Relaxed structures from a DFT study of one Ne atom in hydrogenated amorphous silicon carbide (SiC:H) with 42% H (modelled as Si40C44H60)

They can include metastable forms, forms that only their symmetry keeps from distorting, and reference structures, such as a clean host or a free molecule. Many lattices were held, and may come from another functional. Learned potentials proposed many of the starting structures, and made any amorphous part.

A cell of the film with one added Ne (44 C, 60 H, 1 Ne and 40 Si atoms), relaxed in r2SCAN+rVV10:
145
Lattice="10.943 0.0954 0.0464 0.0958 11.2304 -0.11 0.0471 -0.1086 11.5707" pbc="T T T"
H 4.722 2.082 -0.001
Si 9.609 3.107 0.027
Si 8.381 5.741 0.043
H 0.737 7.314 0.017
H 7.894 10.873 0.039
C 7.877 3.947 0.061
H 7.147 7.882 0.104
H 3.062 1.061 0.171
C 6.871 6.825 0.218
H 5.599 10.997 0.236
Si 4.018 4.333 0.376
H 10.062 9.669 0.401
C 10.85 10.415 0.56
Si 1.58 9.502 0.702
Si 3.062 6.858 0.841
C 1.384 7.656 0.83
H 2.777 3.824 1.036
H 10.596 5.914 1.066
C 4.477 8.049 1.16
C 6.998 1.777 1.508
C 9.581 5.896 1.478
H 10.603 10.984 1.467
H 6.048 1.235 1.612
Si 6.919 3.695 1.682
C 5.337 4.804 1.671
Si 5.818 6.733 1.729
H 0.342 2.846 1.788
C 10.186 2.96 1.81
H 0.901 7.373 1.768
H 2.99 5.922 1.999
H 9.431 6.864 1.954
H 2.893 11.169 1.952
C 2.504 10.168 2.181
H 9.839 2.055 2.325
Ne 7.892 9.903 2.265
H 7.605 1.407 2.35
H 4.853 4.509 2.61
Si 3.864 8.979 2.642
Si 9.557 4.494 2.72
H 10.185 8.503 2.742
H 7.668 7.612 3.02
H 1.84 10.285 3.047
C 7.789 4.217 3.303
H 4.66 1.083 3.393
C 6.712 7.186 3.369
H 3.164 7.859 3.372
H 9.346 0.155 3.84
H 10.49 4.781 3.849
C 10.41 8.184 3.764
H 7.824 3.316 3.943
H 10.213 7.117 3.869
H 0.548 8.231 3.868
C 4.995 9.664 3.914
H 4.629 5.57 3.996
H 0.172 10.86 3.986
H 2.154 1.406 4.131
H 5.332 2.743 4.312
H 7.535 0.424 4.413
Si 7.023 5.634 4.356
Si 5.104 0.204 4.503
C 10.123 11.009 4.5
Si 6.216 8.5 4.681
C 5.199 5.357 4.91
Si 9.612 9.293 5.016
H 2.661 3.68 5.073
C 6.79 0.61 5.194
H 9.254 5.79 5.236
H 2.473 9.021 5.291
H 6.857 1.67 5.448
H 2.917 6.631 5.38
Si 4.979 3.61 5.455
C 7.782 9.124 5.509
Si 3.881 9.491 5.458
Si 2.507 1.388 5.582
H 9.821 2.282 5.617
H 0.991 5.758 5.842
C 8.297 5.944 5.756
C 3.839 0.123 5.911
C 3.141 3.17 5.938
Si 10.154 0.908 6.086
H 0.291 4.164 6.092
Si 4.224 6.466 6.081
H 1.322 10.833 6.112
C 5.008 8.146 6.226
C 1.048 0.656 6.523
Si 7.415 10.735 6.518
C 0.818 4.983 6.598
Si 8.416 7.712 6.633
H 0.108 8.004 6.722
C 10.11 8.654 6.722
C 6.264 3.65 6.822
Si 7.937 4.547 7.053
H 6.496 2.645 7.184
Si 2.424 4.317 7.311
H 10.002 3.084 7.42
H 0.147 5.384 7.365
C 8.95 0.277 7.458
H 5.305 1.616 7.515
Si 4.523 0.387 7.599
C 3.818 5.554 7.674
C 5.981 10.385 7.82
C 9.102 3.288 8.009
H 1.377 7.093 7.996
Si 5.739 8.484 7.951
H 2.813 9.419 8.047
Si 9.928 9.977 8.1
Si 5.132 4.296 8.188
C 7.467 7.756 8.26
Si 1.373 0.638 8.352
H 0.531 1.747 8.838
H 9.492 3.899 8.83
Si 7.729 5.959 8.81
C 3.221 0.855 8.936
Si 8.677 1.615 8.86
C 1.687 7.305 9.023
C 0.52 10.414 9.018
C 2.154 3.679 9.07
Si 3.411 6.562 9.228
Si 1.885 9.15 9.213
Si 3.739 2.699 9.341
H 1.226 3.15 9.259
Si 8.194 9.146 9.42
C 6.279 4.925 9.499
C 4.85 7.766 9.493
Si 6.553 10.896 9.511
H 2.108 4.582 9.69
H 10.012 5.35 9.737
H 0.955 6.833 9.684
C 7.033 1.481 9.787
C 9.201 6.041 9.971
H 9.619 7.051 9.952
Si 6.538 3.269 10.405
Si 5.577 6.301 10.506
Si 3.459 0.033 10.637
C 9.534 1.411 10.622
H 8.633 8.647 10.746
Si 10.934 0.218 10.787
C 2.727 9.603 10.782
C 5.281 10.552 10.829
C 4.77 2.865 10.938
H 1.205 0.951 11.005
H 10.641 3.92 10.977
C 3.788 5.786 10.954
Si 4.47 8.864 11.004
Si 7.871 0.989 11.445

A cell of the film with one added Ne (44 C, 60 H, 1 Ne and 40 Si atoms), relaxed in r2SCAN+rVV10:
145
Lattice="10.943 0.0954 0.0464 0.0958 11.2304 -0.11 0.0471 -0.1086 11.5707" pbc="T T T"
H 4.72 2.088 0.002
Si 9.605 3.099 0.04
Si 8.384 5.735 0.046
H 0.739 7.31 0.016
C 7.875 3.943 0.066
H 7.155 7.88 0.105
H 7.898 10.863 0.093
H 3.064 1.062 0.17
C 6.876 6.823 0.215
H 5.601 10.997 0.232
Si 4.016 4.34 0.364
H 10.065 9.667 0.406
C 10.855 10.411 0.561
Si 1.584 9.499 0.7
Si 3.073 6.868 0.823
C 1.39 7.652 0.825
H 2.766 3.832 1.004
H 10.595 5.902 1.086
C 4.485 8.058 1.149
C 6.982 1.775 1.508
C 9.577 5.888 1.489
H 10.612 10.983 1.467
H 6.028 1.238 1.6
Si 6.906 3.692 1.681
C 5.329 4.807 1.664
Si 5.817 6.735 1.722
H 0.329 2.839 1.809
C 10.174 2.954 1.827
H 0.914 7.366 1.766
H 3.028 5.939 1.977
H 9.425 6.857 1.963
H 2.893 11.169 1.95
C 2.507 10.167 2.178
H 9.825 2.048 2.34
H 7.576 1.398 2.356
H 4.842 4.514 2.603
Si 3.872 8.98 2.635
Si 9.531 4.486 2.731
H 10.175 8.504 2.735
H 7.661 7.628 3.009
H 1.844 10.279 3.045
C 7.764 4.212 3.302
Ne 1.831 4.516 3.343
H 4.658 1.085 3.396
C 6.71 7.19 3.363
H 3.176 7.855 3.362
H 9.339 0.149 3.835
C 10.411 8.187 3.756
H 7.798 3.313 3.945
H 10.418 4.774 3.889
H 10.222 7.119 3.864
H 0.549 8.243 3.851
C 4.999 9.666 3.908
H 4.624 5.559 3.994
H 0.169 10.864 3.978
H 2.164 1.418 4.138
H 5.331 2.74 4.317
H 7.533 0.417 4.407
Si 7.018 5.636 4.353
Si 5.105 0.205 4.503
C 10.122 11.01 4.495
Si 6.218 8.502 4.675
C 5.196 5.354 4.909
Si 9.614 9.293 5.011
H 2.677 3.666 5.109
C 6.793 0.61 5.191
H 9.249 5.792 5.227
H 2.478 9.018 5.282
H 6.865 1.67 5.441
H 2.916 6.634 5.379
Si 4.986 3.606 5.463
C 7.784 9.124 5.505
Si 3.885 9.489 5.453
Si 2.514 1.384 5.59
H 9.825 2.284 5.617
H 1.005 5.744 5.834
C 8.294 5.944 5.752
C 3.842 0.117 5.912
C 3.158 3.156 5.967
Si 10.155 0.909 6.083
H 0.305 4.15 6.084
Si 4.225 6.465 6.078
H 1.322 10.83 6.111
C 5.012 8.145 6.221
C 1.049 0.653 6.521
Si 7.419 10.736 6.515
C 0.828 4.972 6.591
Si 8.419 7.712 6.628
H 0.112 8.004 6.715
C 10.113 8.654 6.716
C 6.273 3.65 6.823
Si 7.944 4.546 7.053
H 6.505 2.645 7.187
Si 2.431 4.313 7.321
H 10.008 3.079 7.426
H 0.151 5.376 7.351
C 8.953 0.277 7.456
H 5.309 1.615 7.512
Si 4.527 0.386 7.598
C 3.823 5.555 7.672
C 5.987 10.384 7.818
Si 5.745 8.484 7.946
C 9.107 3.285 8.013
H 1.383 7.096 7.989
H 2.815 9.423 8.043
Si 9.932 9.977 8.096
Si 5.138 4.296 8.188
C 7.474 7.755 8.258
Si 1.374 0.638 8.351
H 0.533 1.749 8.835
H 9.497 3.897 8.834
Si 7.739 5.958 8.811
C 3.224 0.856 8.934
Si 8.681 1.612 8.865
C 1.693 7.307 9.017
C 0.522 10.414 9.017
C 2.158 3.682 9.08
Si 3.419 6.566 9.22
Si 1.888 9.152 9.21
Si 3.743 2.699 9.341
H 1.23 3.152 9.268
Si 8.2 9.145 9.418
C 6.287 4.923 9.497
C 4.858 7.769 9.486
Si 6.557 10.895 9.508
H 2.115 4.582 9.703
H 10.02 5.346 9.742
H 0.963 6.833 9.677
C 7.037 1.475 9.792
C 9.208 6.037 9.976
H 9.626 7.047 9.962
Si 6.542 3.267 10.406
Si 5.585 6.303 10.499
Si 3.462 0.035 10.634
C 9.532 1.404 10.631
H 8.643 8.644 10.741
Si 10.937 0.214 10.788
C 2.731 9.604 10.779
C 5.284 10.555 10.825
C 4.773 2.867 10.935
C 3.796 5.792 10.941
H 1.207 0.949 11.005
H 10.641 3.911 10.993
Si 4.477 8.868 10.997
Si 7.869 0.976 11.457

A cell of the film with one added Ne (44 C, 60 H, 1 Ne and 40 Si atoms), relaxed in r2SCAN+rVV10:
145
Lattice="10.943 0.0954 0.0464 0.0958 11.2304 -0.11 0.0471 -0.1086 11.5707" pbc="T T T"
H 4.712 2.097 0.005
Si 9.604 3.096 0.028
Si 8.385 5.736 0.036
H 0.74 7.317 0.004
C 7.876 3.943 0.057
H 7.16 7.882 0.104
H 7.895 10.86 0.097
H 3.067 1.06 0.174
C 6.878 6.824 0.209
H 5.604 10.989 0.237
Si 4.011 4.353 0.332
H 10.063 9.662 0.424
C 10.852 10.408 0.574
Si 1.584 9.497 0.703
Si 3.067 6.861 0.824
C 1.387 7.651 0.82
H 2.711 3.892 0.884
H 10.601 5.901 1.058
C 4.481 8.051 1.151
C 6.984 1.778 1.509
C 9.587 5.888 1.471
H 10.615 10.98 1.481
H 6.028 1.243 1.602
C 5.325 4.805 1.65
Si 6.91 3.695 1.674
Si 5.816 6.733 1.715
H 0.339 2.837 1.785
C 10.183 2.952 1.81
H 0.904 7.361 1.755
H 9.44 6.858 1.946
H 2.994 5.915 1.975
H 2.894 11.167 1.953
C 2.508 10.164 2.18
H 9.835 2.049 2.327
H 7.577 1.401 2.358
H 4.842 4.521 2.591
Si 3.871 8.976 2.637
Si 9.555 4.488 2.714
H 10.168 8.51 2.734
Ne 3.096 2.904 2.878
H 7.663 7.628 3.002
H 1.846 10.277 3.047
C 7.784 4.217 3.292
H 4.667 1.072 3.399
C 6.713 7.187 3.357
H 3.172 7.852 3.363
H 9.352 0.154 3.842
H 10.486 4.774 3.846
H 0.547 8.237 3.844
C 10.407 8.188 3.752
H 7.814 3.316 3.933
H 10.212 7.121 3.857
C 4.998 9.661 3.911
H 4.632 5.561 3.985
H 0.179 10.863 3.992
H 2.092 1.325 4.175
H 5.348 2.732 4.314
Si 7.027 5.634 4.346
H 7.531 0.407 4.408
Si 5.105 0.198 4.509
C 10.129 11.01 4.504
Si 6.221 8.498 4.673
C 5.203 5.349 4.899
Si 9.616 9.293 5.012
H 2.651 3.666 5.081
C 6.794 0.603 5.194
H 9.257 5.785 5.226
H 2.479 9.011 5.287
H 6.866 1.664 5.441
H 2.924 6.629 5.37
Si 4.984 3.6 5.451
C 7.787 9.12 5.504
Si 3.886 9.481 5.456
Si 2.498 1.362 5.604
H 9.832 2.281 5.63
C 8.301 5.939 5.747
H 0.996 5.747 5.833
C 3.841 0.108 5.92
C 3.142 3.152 5.937
Si 10.157 0.904 6.095
H 0.292 4.156 6.092
Si 4.231 6.459 6.07
H 1.316 10.821 6.144
C 5.017 8.138 6.22
Si 7.421 10.731 6.517
C 1.043 0.645 6.552
C 0.823 4.976 6.592
Si 8.424 7.707 6.626
H 0.115 8.002 6.714
C 10.116 8.651 6.716
C 6.268 3.644 6.817
Si 7.941 4.539 7.047
H 6.5 2.638 7.179
Si 2.429 4.311 7.306
H 10.01 3.081 7.441
H 0.156 5.383 7.36
C 8.952 0.27 7.46
H 5.304 1.611 7.518
Si 4.527 0.379 7.604
C 3.824 5.55 7.663
C 5.989 10.38 7.819
Si 5.749 8.483 7.941
C 9.1 3.278 8.017
H 1.386 7.102 7.981
H 2.809 9.426 8.046
Si 9.932 9.971 8.101
Si 5.138 4.292 8.182
C 7.475 7.751 8.254
Si 1.371 0.632 8.374
H 9.476 3.892 8.844
Si 7.738 5.953 8.803
C 3.224 0.85 8.94
Si 8.678 1.603 8.866
H 0.535 1.742 8.869
C 1.696 7.305 9.011
C 0.517 10.406 9.031
C 2.16 3.679 9.067
Si 3.422 6.569 9.209
Si 1.886 9.149 9.214
Si 3.743 2.694 9.334
H 1.231 3.152 9.257
Si 8.201 9.138 9.418
C 6.285 4.922 9.492
C 4.86 7.774 9.477
Si 6.557 10.888 9.511
H 2.119 4.582 9.685
H 10.02 5.341 9.733
H 0.968 6.822 9.667
C 7.034 1.469 9.793
H 9.628 7.042 9.948
C 9.209 6.033 9.965
Si 6.542 3.265 10.4
Si 5.589 6.311 10.49
Si 3.465 0.031 10.641
C 9.528 1.396 10.631
H 8.648 8.636 10.74
Si 10.931 0.207 10.799
C 2.731 9.601 10.782
C 5.285 10.549 10.829
C 4.772 2.868 10.927
C 3.802 5.807 10.929
H 1.202 0.94 11.019
H 10.639 3.904 10.973
Si 4.475 8.863 10.996
Si 7.867 0.973 11.459

A cell of the film with one added Ne (44 C, 60 H, 1 Ne and 40 Si atoms), relaxed in r2SCAN+rVV10:
145
Lattice="10.943 0.0954 0.0464 0.0958 11.2304 -0.11 0.0471 -0.1086 11.5707" pbc="T T T"
C 7.881 3.965 0.05
Si 8.366 5.769 0.024
H 0.738 7.343 0.033
H 7.119 7.895 0.094
H 7.898 10.884 0.122
H 3.067 1.061 0.195
C 6.851 6.836 0.208
H 5.607 10.97 0.26
Si 4.018 4.34 0.38
H 10.064 9.684 0.457
C 10.856 10.428 0.601
Si 1.587 9.513 0.73
Si 3.057 6.863 0.853
C 1.385 7.669 0.851
H 10.568 6.024 1.033
H 2.788 3.822 1.052
C 4.474 8.052 1.17
H 5.865 1.44 1.327
C 6.889 1.809 1.472
H 0.494 3.462 1.457
C 9.558 5.987 1.451
H 10.622 11.004 1.506
C 10.405 3.208 1.662
Si 6.93 3.719 1.675
C 5.342 4.818 1.669
Si 5.814 6.744 1.73
H 0.9 7.382 1.786
H 9.374 6.962 1.901
H 2.984 5.924 2.009
H 2.913 11.179 1.967
H 10.498 2.244 2.162
C 2.521 10.18 2.199
H 7.214 1.266 2.364
H 4.866 4.51 2.609
Si 9.588 4.58 2.678
Si 3.878 8.986 2.656
H 10.248 8.471 2.824
H 7.662 7.663 3.007
H 1.862 10.301 3.067
C 7.817 4.27 3.271
H 4.686 1.094 3.414
C 6.716 7.216 3.365
H 3.18 7.869 3.39
Ne 8.944 1.759 3.452
H 9.616 11.132 3.732
H 10.495 4.861 3.83
C 10.44 8.093 3.832
H 10.201 7.033 3.876
C 5.013 9.675 3.924
H 7.826 3.411 3.955
H 4.637 5.58 3.989
H 0.58 8.094 3.962
H 2.141 1.382 4.158
H 0.318 10.681 4.153
H 5.359 2.749 4.308
Si 7.039 5.664 4.341
H 7.552 0.317 4.434
Si 5.124 0.211 4.521
C 10.239 10.873 4.585
Si 6.231 8.509 4.693
C 5.213 5.367 4.899
H 2.662 3.669 5.055
Si 9.659 9.199 5.095
C 6.822 0.582 5.205
H 9.257 5.793 5.265
H 2.485 9.039 5.296
H 6.94 1.646 5.42
Si 4.988 3.617 5.444
H 2.927 6.636 5.37
C 7.805 9.103 5.538
Si 3.895 9.5 5.466
Si 2.517 1.382 5.603
H 9.862 2.206 5.638
H 0.986 5.757 5.821
C 8.29 5.937 5.767
C 3.859 0.129 5.929
C 3.148 3.173 5.925
Si 10.19 0.84 6.12
H 0.293 4.161 6.076
Si 4.231 6.471 6.077
C 5.013 8.151 6.233
H 1.379 10.815 6.176
Si 7.432 10.716 6.542
C 1.079 0.638 6.569
C 0.818 4.983 6.578
Si 8.399 7.687 6.676
C 6.256 3.646 6.82
C 10.104 8.581 6.808
H 11.027 8.004 6.88
Si 7.924 4.536 7.057
H 6.482 2.636 7.173
Si 2.425 4.323 7.293
H 0.147 5.383 7.347
H 9.977 3.053 7.39
C 8.964 0.244 7.486
Si 4.533 0.386 7.622
H 5.317 1.614 7.553
C 3.814 5.56 7.669
C 5.986 10.38 7.841
C 9.094 3.271 8
H 1.364 7.094 8.017
Si 5.726 8.485 7.965
H 2.803 9.415 8.069
Si 9.927 9.946 8.149
Si 5.122 4.295 8.183
C 7.441 7.751 8.29
Si 1.379 0.629 8.393
H 9.509 3.889 8.804
Si 7.707 5.951 8.812
Si 8.679 1.6 8.875
H 0.531 1.734 8.878
C 3.227 0.852 8.96
C 2.146 3.682 9.048
C 1.677 7.3 9.044
C 0.517 10.405 9.055
H 1.215 3.154 9.225
Si 3.399 6.559 9.231
Si 1.881 9.145 9.241
Si 3.729 2.705 9.336
C 6.262 4.923 9.501
C 4.83 7.767 9.499
Si 8.181 9.135 9.457
Si 6.553 10.892 9.534
H 2.092 4.582 9.671
H 9.998 5.373 9.718
H 0.947 6.825 9.704
C 7.035 1.474 9.805
H 9.595 7.072 9.917
C 9.185 6.06 9.951
Si 6.532 3.271 10.404
Si 5.559 6.302 10.506
C 9.53 1.409 10.649
Si 3.465 0.033 10.661
H 10.572 3.932 10.738
Si 10.934 0.219 10.818
H 8.618 8.642 10.786
C 2.726 9.607 10.804
C 5.282 10.545 10.85
C 4.757 2.879 10.927
H 1.206 0.951 11.03
C 3.773 5.789 10.961
Si 4.464 8.862 11.016
Si 7.867 0.997 11.476
H 4.735 1.979 11.542
Si 9.676 3.052 11.523

A cell of the film with one added Ne (44 C, 60 H, 1 Ne and 40 Si atoms), relaxed in r2SCAN+rVV10:
145
Lattice="10.943 0.0954 0.0464 0.0958 11.2304 -0.11 0.0471 -0.1086 11.5707" pbc="T T T"
C 7.857 3.951 0.049
Si 8.353 5.749 0.009
H 0.726 7.314 0.008
H 7.113 7.882 0.088
H 7.894 10.861 0.11
H 3.055 1.046 0.184
C 6.843 6.823 0.202
H 5.588 10.973 0.252
Si 4.003 4.325 0.374
H 10.051 9.673 0.41
C 10.844 10.414 0.566
Si 1.569 9.493 0.706
Si 3.044 6.848 0.839
C 1.369 7.648 0.827
H 2.765 3.813 1.038
H 10.566 5.937 1.008
C 4.46 8.038 1.161
C 9.552 5.945 1.422
C 6.991 1.783 1.519
H 10.602 10.986 1.471
H 6.039 1.244 1.621
H 0.339 2.937 1.734
Si 6.908 3.7 1.675
C 5.323 4.8 1.666
Si 5.802 6.728 1.722
C 10.184 3.031 1.786
H 0.879 7.361 1.76
H 9.414 6.927 1.874
H 2.97 5.91 1.996
H 2.881 11.157 1.96
C 2.491 10.156 2.185
H 9.866 2.129 2.325
H 7.593 1.415 2.366
H 4.842 4.503 2.607
Si 3.852 8.968 2.645
Si 9.531 4.57 2.677
H 10.149 8.541 2.732
H 7.651 7.63 3.007
H 1.827 10.269 3.051
C 7.783 4.238 3.284
H 4.651 1.075 3.422
C 6.701 7.189 3.361
H 3.151 7.848 3.376
C 10.381 8.198 3.745
H 9.33 0.154 3.843
H 10.436 4.947 3.794
H 10.171 7.133 3.831
H 0.522 8.231 3.841
H 7.86 3.338 3.921
C 4.982 9.655 3.917
H 4.619 5.561 3.99
H 0.158 10.864 3.994
H 2.265 1.284 4.134
Ne 0.655 2.915 4.145
H 5.34 2.742 4.298
Si 7.014 5.637 4.349
H 7.527 0.402 4.423
Si 5.1 0.188 4.522
C 10.108 11.013 4.506
Si 6.206 8.494 4.679
C 5.191 5.35 4.904
Si 9.597 9.293 5.016
H 2.671 3.648 5.064
C 6.787 0.597 5.206
H 9.242 5.788 5.226
H 2.467 9.013 5.301
Si 4.98 3.599 5.446
H 2.909 6.624 5.376
H 6.855 1.658 5.45
C 7.771 9.117 5.511
Si 3.877 9.474 5.469
Si 2.532 1.345 5.593
H 9.759 2.269 5.674
H 0.977 5.712 5.811
C 8.287 5.937 5.752
C 3.854 0.092 5.947
C 3.147 3.143 5.933
Si 10.136 0.898 6.104
H 0.243 4.148 6.146
Si 4.216 6.454 6.078
H 1.305 10.821 6.11
C 5.004 8.131 6.228
C 1.043 0.647 6.519
Si 7.409 10.722 6.531
C 0.81 4.969 6.599
Si 8.407 7.704 6.632
H 0.098 7.992 6.712
C 10.101 8.645 6.718
C 6.254 3.636 6.815
Si 7.923 4.531 7.045
H 6.485 2.629 7.174
Si 2.418 4.296 7.3
H 0.174 5.414 7.372
C 8.942 0.256 7.474
H 5.31 1.6 7.542
H 10.005 3.093 7.477
Si 4.53 0.369 7.626
C 3.805 5.539 7.668
C 5.982 10.366 7.84
C 9.076 3.275 8.028
H 1.367 7.097 7.986
Si 5.729 8.471 7.954
H 2.804 9.411 8.052
Si 9.921 9.959 8.109
Si 5.119 4.28 8.181
C 7.456 7.746 8.26
Si 1.367 0.624 8.352
H 0.524 1.733 8.837
Si 7.706 5.946 8.793
C 3.214 0.841 8.946
Si 8.663 1.595 8.872
H 9.421 3.887 8.869
C 1.673 7.297 9.017
C 0.511 10.404 9.023
C 2.143 3.664 9.061
H 1.214 3.137 9.25
Si 3.393 6.549 9.221
Si 1.875 9.141 9.217
Si 3.727 2.686 9.341
Si 8.192 9.124 9.431
C 6.261 4.912 9.492
C 4.832 7.753 9.489
Si 6.551 10.875 9.531
H 2.095 4.57 9.676
H 9.992 5.336 9.717
H 0.936 6.822 9.67
C 7.023 1.46 9.806
C 9.182 6.032 9.94
H 9.604 7.039 9.918
Si 6.523 3.257 10.403
Si 5.554 6.288 10.497
Si 3.452 0.021 10.647
C 9.523 1.402 10.635
Si 10.928 0.214 10.791
H 8.64 8.618 10.752
C 2.716 9.592 10.786
C 5.272 10.534 10.841
C 4.755 2.856 10.938
H 10.613 3.921 10.931
C 3.767 5.775 10.95
H 1.201 0.946 11.005
Si 4.456 8.849 11.006
Si 7.865 0.974 11.467
H 4.755 1.964 11.569
Si 9.636 3.01 11.58

A cell of the film with one added Ne (44 C, 60 H, 1 Ne and 40 Si atoms), relaxed in r2SCAN+rVV10:
145
Lattice="11.4474 0.0899 0.2457 0.0923 10.924 -0.1013 0.2457 -0.1011 11.2469" pbc="T T T"
H 2.833 6.194 0.129
C 1.929 2.472 0.167
Si 3.067 0.962 0.254
H 6.285 9.386 0.366
H 2.829 9.491 0.413
C 2.164 10.363 0.428
C 3.378 5.343 0.549
H 5.389 0.533 0.958
H 7.349 2.737 1.036
C 9.483 5.04 0.996
Si 5.152 5.857 0.969
C 8.63 8.075 0.961
Si 10.487 8.661 0.985
C 10.594 2.052 1.052
H 10.488 5.437 1.194
H 4.86 7.278 1.231
H 11.303 7.488 1.406
Si 9.553 0.544 1.53
C 4.506 0.939 1.469
H 2.963 5.215 1.561
Si 0.756 2.494 1.689
H 5.411 3.66 1.774
H 4.777 1.908 1.891
H 9.029 4.846 1.981
Si 1.232 10.37 2.034
H 7.119 9.994 2.146
C 10.814 10.111 2.156
H 4.293 0.262 2.304
H 0.706 3.838 2.327
C 5.616 4.6 2.31
H 2.096 8.085 2.344
H 7.256 1.067 2.379
H 6.701 4.601 2.474
H 5.474 8.139 2.597
Si 7.741 8.752 2.641
C 8.258 1.136 2.817
H 6.469 6.718 2.766
C 1.327 1.16 2.879
H 8.485 2.203 2.922
C 2.176 9.009 2.933
H 3.234 9.304 2.908
H 2.384 1.353 3.108
C 6.287 7.709 3.184
H 10.771 7.908 3.538
H 8.627 6.189 3.612
H 3.366 5.087 3.706
H 0.804 1.238 3.836
H 4.447 2.001 3.94
Si 10.486 9.324 3.852
H 7.89 3.535 4.037
Si 4.726 4.518 3.954
H 1.938 8.769 3.967
H 10.605 4.389 4.112
H 0.82 6.861 4.084
C 8.678 9.389 4.186
Si 8.278 0.419 4.567
H 10.557 1.492 4.578
H 5.052 9.909 4.619
C 4.583 2.777 4.7
C 8.743 6.273 4.702
Si 5.563 7.37 4.888
C 0.419 6.529 5.041
H 4.15 7.847 4.956
C 7.711 3.513 5.117
Si 10.443 5.447 5.161
C 5.587 5.561 5.243
H 0.939 9.966 5.173
C 9.83 1.363 5.385
H 1.995 2.138 5.406
Si 8.426 7.969 5.458
C 11.361 9.68 5.535
Si 6.171 2.515 5.645
Si 7.408 5.276 5.571
H 1.193 5.956 5.553
H 2.687 5.142 5.716
C 6.743 0.722 5.764
Si 5.848 9.999 5.881
Si 3.207 2.719 6.039
Si 9.213 3.012 6.117
C 6.661 8.225 6.13
H 8.194 9.959 6.276
C 3.066 4.508 6.519
Si 11.351 8.016 6.451
Si 10.307 0.025 6.632
C 10.261 4.557 6.813
Si 4.824 4.981 6.881
C 9.574 7.739 6.969
C 8.739 10.396 7.098
H 0.851 2.754 7.302
C 5.761 3.371 7.322
H 4.299 8.894 7.338
H 2.454 4.656 7.408
C 4.82 9.854 7.42
Si 7.545 0.912 7.472
C 7.619 5.669 7.45
H 1.675 6.899 7.518
H 4.06 10.613 7.558
C 8.48 2.521 7.682
C 0.951 7.691 7.742
H 2.903 0.915 7.835
C 3.42 1.872 7.754
Si 9.369 6.043 7.779
Si 6.581 7.258 7.829
H 4.026 7.034 7.926
H 1.545 8.593 7.946
Si 7.311 3.945 8.142
Si 11.457 3.913 8.133
C 4.913 6.415 8.104
Si 8.881 8.971 8.204
H 0.405 0.629 8.252
H 2.769 2.549 8.337
H 0.851 4.957 8.32
C 10.815 0.398 8.39
Si 5.099 2.184 8.624
Si 9.691 1.837 8.895
C 6.463 0.797 9.005
Si 5.9 9.952 8.956
H 2.077 10.127 8.966
H 4.818 6.04 9.132
C 7.273 8.593 9.113
H 2.703 4.267 9.481
C 9.908 6.32 9.631
Si 11.566 7.386 9.64
Si 10.198 10.078 9.65
C 10.845 3.035 9.756
H 10.4 5.362 9.875
Ne 3.263 7.872 9.979
H 3.859 0.712 10.132
H 5.024 9.705 10.123
H 1.061 6.433 10.165
H 6.6 6.369 10.206
Si 1.295 10.263 10.226
Si 7.965 1.16 10.253
C 5.04 3.092 10.285
Si 6.787 3.946 10.367
Si 0.558 1.727 10.523
C 11.421 9.024 10.547
Si 3.319 3.755 10.733
H 5.239 2.286 11.002
C 6.902 5.71 11.033
Si 7.865 9.07 11.001
C 8.944 10.668 11.026
C 7.958 2.759 11.252
Si 8.765 6.271 11.318
Si 9.812 3.273 11.399
